Relaxed crystal structures

Cu12Sb3AsS16 (Amm2), relaxed in HSE06:
{"group": "Amm2", "cell": {"a": 15.219, "b": 7.612, "c": 10.715}, "sites": [["Cu", "2a", 0, 0, 0], ["Cu", "2b", 0.5, 0, -0.003], ["Cu", "4c", 0.2556, 0, 0.4988], ["Cu", "8f", 0.1261, 0.249, 0.2493], ["Cu", "8f", 0.3791, 0.2483, 0.2481], ["Sb", "2a", 0, 0, 0.4999], ["Sb", "4c", 0.2507, 0, 0.999], ["As", "2b", 0.5, 0, 0.4967], ["S", "4c", 0.1231, 0, 0.8708], ["S", "4c", 0.1288, 0, 0.3726], ["S", "4c", 0.3822, 0, 0.3735], ["S", "4c", 0.3771, 0, 0.8687], ["S", "4d", 0, 0.2456, 0.1294], ["S", "4e", 0.5, 0.2604, 0.1166], ["S", "8f", 0.2521, 0.2466, 0.629]]}

Cu2MgSnS4 (I-42m), relaxed in HSE06:
{"group": "I-42m", "cell": {"a": 5.55, "c": 10.859}, "sites": [["Cu", "4d", 0, 0.5, 0.25], ["Mg", "2a", 0, 0, 0], ["Sn", "2b", 0, 0, 0.5], ["S", "8i", 0.2466, 0.2466, 0.3671]]}

AgCu2TaS4 (P-42m), relaxed in HSE06:
{"group": "P-42m", "cell": {"a": 5.618, "c": 6.059}, "sites": [["Ag", "1a", 0, 0, 0], ["Cu", "2f", 0.5, 0, 0.5], ["Ta", "1c", 0, 0, 0.5], ["S", "4n", 0.2413, 0.2413, 0.2895]]}

SrCu2GeS4 (P3221), relaxed in HSE06:
{"group": "P3_221", "cell": {"a": 6.167, "c": 15.305}, "sites": [["Sr", "3a", 0.4484, 0, "2/3"], ["Cu", "6c", 0.0777, 0.4192, 0.5777], ["Ge", "3b", 0.2838, 0, "1/6"], ["S", "6c", 0.035, 0.5209, 0.9473], ["S", "6c", 0.0988, 0.7656, 0.5031]]}

CuCdAlS3 (Cm), relaxed in HSE06:
{"group": "Cm", "cell": {"a": 12.877, "b": 3.851, "c": 5.558, "beta": 115.41}, "sites": [["Cu", "2a", 0, 0, 0], ["Cd", "2a", 0.3308, 0, 0.3174], ["Al", "2a", 0.6575, 0, 0.6319], ["S", "2a", 0.1518, 0, 0.863], ["S", "2a", 0.5078, 0, 0.2363], ["S", "2a", 0.8266, 0, 0.6065]]}

CuCdAlS3 (C2221), relaxed in HSE06:
{"group": "C222_1", "cell": {"a": 5.529, "b": 16.479, "c": 5.475}, "sites": [["Cu", "4b", 0, 0.9236, 0.25], ["Cd", "4b", 0, 0.2535, 0.25], ["Al", "4b", 0, 0.5765, 0.25], ["S", "4a", 0.7378, 0, 0], ["S", "8c", 0.2524, 0.8475, 0.987]]}

Cu2BeGeS4 (I-42m), relaxed in HSE06:
{"group": "I-42m", "cell": {"a": 5.063, "c": 10.823}, "sites": [["Cu", "4d", 0, 0.5, 0.25], ["Be", "2a", 0, 0, 0], ["Ge", "2b", 0, 0, 0.5], ["S", "8i", 0.2406, 0.2406, 0.1171]]}

Cu2BeGeS4 (I-4), relaxed in HSE06:
{"group": "I-4", "cell": {"a": 5.25, "c": 10.067}, "sites": [["Cu", "2a", 0, 0, 0], ["Cu", "2c", 0, 0.5, 0.25], ["Be", "2d", 0, 0.5, 0.75], ["Ge", "2b", 0, 0, 0.5], ["S", "8g", 0.2727, 0.2404, 0.1305]]}
